Relaxed structures from a DFT study of N on Ge's site next to interstitial H in Ge (Fd-3m); at the measured lattice

They can include metastable forms, forms that only their symmetry keeps from distorting, and reference structures, such as a clean host or a free molecule. Many lattices were held, and may come from another functional. Learned potentials proposed many of the starting structures, and made any amorphous part.

A supercell with the defect (215 Ge, 1 H and 1 N atoms), relaxed in r2SCAN:
217
Lattice="-16.9712 0.0001 0 -0.0001 16.9732 0 0 0 -16.9735" pbc="T T T"
Ge -2.086 9.229 -16.533
Ge -16.261 0.698 -16.258
Ge -10.587 0.727 -16.259
Ge -4.94 0.692 -16.262
Ge -13.439 3.539 -16.265
Ge -7.768 3.547 -16.265
Ge -2.124 3.528 -16.268
Ge -16.27 6.35 -16.27
Ge -10.622 6.375 -16.262
Ge -4.951 6.364 -16.271
Ge -7.787 9.191 -16.268
Ge -16.273 12.014 -16.262
Ge -10.616 12.026 -16.258
Ge -4.965 12.017 -16.27
Ge -7.776 14.848 -16.265
Ge -13.471 9.238 -16.241
Ge -2.077 14.817 -16.241
Ge -13.394 14.893 -16.237
Ge -0.678 7.874 -14.959
Ge -3.441 10.637 -14.959
Ge -6.349 2.126 -14.857
Ge -0.703 2.119 -14.853
Ge -9.188 4.966 -14.857
Ge -3.524 4.963 -14.861
Ge -12.041 7.796 -14.862
Ge -6.351 7.791 -14.861
Ge -9.195 10.613 -14.853
Ge -3.52 16.246 -14.862
Ge -12.011 2.139 -14.848
Ge -14.847 4.952 -14.849
Ge -14.82 10.712 -14.827
Ge -6.363 13.44 -14.849
Ge -12.001 13.457 -14.831
Ge -0.604 13.467 -14.827
Ge -14.83 16.287 -14.831
Ge -9.176 16.277 -14.848
Ge -2.108 6.434 -13.502
Ge -16.238 9.239 -13.473
Ge -4.881 9.208 -13.502
Ge -2.076 12.049 -13.472
Ge -13.425 0.729 -13.424
Ge -7.764 0.715 -13.433
Ge -2.114 0.696 -13.441
Ge -16.266 3.54 -13.439
Ge -4.938 3.545 -13.442
Ge -10.599 3.551 -13.433
Ge -13.439 6.374 -13.438
Ge -7.77 6.378 -13.442
Ge -10.618 9.201 -13.441
Ge -7.775 12.021 -13.438
Ge -13.394 12.051 -13.389
Ge -4.941 14.848 -13.438
Ge -16.236 14.893 -13.39
Ge -10.585 14.862 -13.424
Ge -0.705 4.99 -12.061
Ge -6.325 10.61 -12.061
Ge -14.846 2.139 -12.012
Ge -9.186 2.128 -12.023
Ge -3.527 2.119 -12.035
Ge -12.02 4.966 -12.022
Ge -6.361 4.954 -12.033
Ge -14.861 7.796 -12.044
Ge -9.195 7.789 -12.035
Ge -3.523 7.792 -12.041
Ge -11.994 10.622 -11.998
Ge -0.7 10.616 -12.041
Ge -9.176 13.441 -12.012
Ge -3.519 13.427 -12.044
Ge -14.828 13.459 -11.997
Ge -12.011 16.276 -12.013
Ge -6.35 16.267 -12.022
Ge -0.694 16.293 -11.999
Ge -16.258 0.727 -10.584
Ge -10.599 0.715 -10.598
Ge -4.938 0.706 -10.606
Ge -7.775 3.54 -10.609
Ge -2.115 3.546 -10.632
Ge -13.433 3.551 -10.598
Ge -16.262 6.377 -10.62
Ge -10.608 6.377 -10.606
Ge -4.945 6.37 -10.626
Ge -13.441 9.202 -10.619
Ge -7.768 9.2 -10.632
Ge -2.113 9.203 -10.622
Ge -16.26 12.027 -10.614
Ge -10.587 12.029 -10.584
Ge -4.938 12.025 -10.62
Ge -2.114 14.846 -10.619
Ge -13.422 14.865 -10.58
Ge -7.764 14.854 -10.598
Ge -12.022 2.128 -9.187
Ge -6.363 2.117 -9.199
Ge -0.707 2.137 -9.182
Ge -3.537 4.944 -9.214
Ge -14.855 4.966 -9.19
Ge -9.198 4.952 -9.199
Ge -12.034 7.789 -9.197
Ge -6.371 7.779 -9.214
Ge -0.709 7.783 -9.206
Ge -14.851 10.613 -9.197
Ge -9.178 10.609 -9.182
Ge -3.532 10.607 -9.206
Ge -12.009 13.441 -9.175
Ge -6.349 13.432 -9.19
Ge -0.703 13.436 -9.197
Ge -14.846 16.278 -9.175
Ge -9.187 16.265 -9.187
Ge -3.526 16.253 -9.197
Ge -13.433 0.715 -7.76
Ge -7.775 0.704 -7.773
Ge -2.115 0.683 -7.769
Ge -16.264 3.547 -7.765
Ge -10.611 3.539 -7.773
Ge -4.95 3.526 -7.788
Ge -13.442 6.378 -7.768
Ge -7.789 6.365 -7.788
Ge -2.125 6.353 -7.801
Ge -16.269 9.193 -7.785
Ge -10.632 9.2 -7.768
Ge -4.962 9.19 -7.801
Ge -13.44 12.021 -7.773
Ge -7.768 12.023 -7.765
Ge -2.123 12.018 -7.785
Ge -16.266 14.848 -7.773
Ge -4.937 14.845 -7.768
Ge -10.6 14.854 -7.76
Ge -9.199 2.116 -6.363
Ge -3.537 2.102 -6.373
Ge -6.376 4.939 -6.377
Ge -12.032 4.953 -6.362
Ge -0.72 4.955 -6.362
Ge -14.86 7.791 -6.352
Ge -9.212 7.778 -6.373
Ge -3.564 7.751 -6.41
Ge -6.36 10.596 -6.362
Ge -0.715 10.601 -6.373
Ge -14.847 13.44 -6.364
Ge -3.524 13.427 -6.352
Ge -6.362 16.256 -6.362
Ge -14.854 2.127 -6.348
Ge -12.057 10.609 -6.329
Ge -9.188 13.433 -6.348
Ge -0.707 16.23 -6.329
Ge -12.02 16.267 -6.348
Ge -2.125 3.514 -4.962
Ge -4.966 6.349 -4.965
Ge -7.801 9.19 -4.962
Ge -2.157 9.158 -5.009
Ge -16.27 12.017 -4.959
Ge -16.263 0.694 -4.937
Ge -10.608 0.706 -4.933
Ge -4.946 0.688 -4.945
Ge -13.442 3.544 -4.934
Ge -7.789 3.526 -4.947
Ge -16.271 6.364 -4.946
Ge -10.626 6.369 -4.945
Ge -13.501 9.205 -4.881
Ge -10.621 12.024 -4.937
Ge -4.951 12.015 -4.946
Ge -13.44 14.847 -4.937
Ge -7.77 14.846 -4.934
Ge -2.11 14.786 -4.881
Ge -3.564 4.907 -3.565
Ge -0.786 7.743 -3.573
Ge -6.408 7.751 -3.565
Ge -3.572 10.529 -3.573
Ge -12.033 2.12 -3.524
Ge -6.371 2.102 -3.537
Ge -0.709 2.111 -3.535
Ge -9.212 4.943 -3.537
Ge -14.86 4.963 -3.523
Ge -12.039 7.79 -3.525
Ge -9.204 10.606 -3.535
Ge -12.042 13.426 -3.519
Ge -6.351 13.427 -3.522
Ge -14.861 16.246 -3.519
Ge -3.525 16.248 -3.525
Ge -9.194 16.255 -3.525
Ge -14.954 10.631 -3.443
Ge -0.684 13.333 -3.443
Ge -2.158 6.306 -2.153
Ge -5.009 9.157 -2.153
Ge -13.441 0.696 -2.112
Ge -7.768 0.683 -2.111
Ge -2.115 0.693 -2.112
Ge -16.269 3.527 -2.121
Ge -10.632 3.547 -2.111
Ge -4.962 3.514 -2.123
Ge -13.503 6.434 -2.106
Ge -7.801 6.353 -2.123
Ge -16.536 9.226 -2.086
Ge -10.621 9.201 -2.112
Ge -2.09 11.751 -2.086
Ge -13.473 12.046 -2.073
Ge -7.788 12.017 -2.12
Ge -16.241 14.814 -2.073
Ge -10.618 14.846 -2.111
Ge -4.881 14.784 -2.106
N -1.087 10.229 -1.087
Ge -3.574 7.741 -0.782
Ge -14.852 2.118 -0.702
Ge -9.179 2.135 -0.706
Ge -3.534 2.111 -0.709
Ge -0.716 4.941 -0.716
Ge -12.059 4.989 -0.706
Ge -6.361 4.953 -0.72
Ge -9.204 7.781 -0.709
Ge -14.958 7.874 -0.681
Ge -12.037 10.615 -0.701
Ge -6.373 10.599 -0.716
Ge -3.441 13.329 -0.681
Ge -9.196 13.435 -0.702
Ge -6.326 16.229 -0.706
Ge -11.997 16.291 -0.694
Ge -0.7 16.25 -0.702
Ge -14.826 13.461 -0.6
H -0.475 10.841 -0.474
